Relaxed crystal structures

Mg2CdTe3 (Cmc21), relaxed in r2SCAN+rVV10:
{"group": "Cmc2_1", "cell": {"a": 13.694, "b": 7.917, "c": 7.481}, "sites": [["Cd", "4a", 0, 0.1682, 0.5], ["Mg", "8b", 0.1675, 0.3336, -0.0016], ["Te", "8b", 0.1686, 0.3358, 0.3712], ["Te", "4a", 0, 0.1702, 0.8785]]}

MgBe2Te3 (Cmc21), relaxed in r2SCANh:
{"group": "Cmc2_1", "cell": {"a": 12.553, "b": 7.248, "c": 6.812}, "sites": [["Mg", "4a", 0, 0.1725, 0.5], ["Be", "8b", 0.1714, 0.3399, 0.0044], ["Te", "8b", 0.1839, 0.3479, 0.3666], ["Te", "4a", 0, 0.2022, 0.9069]]}
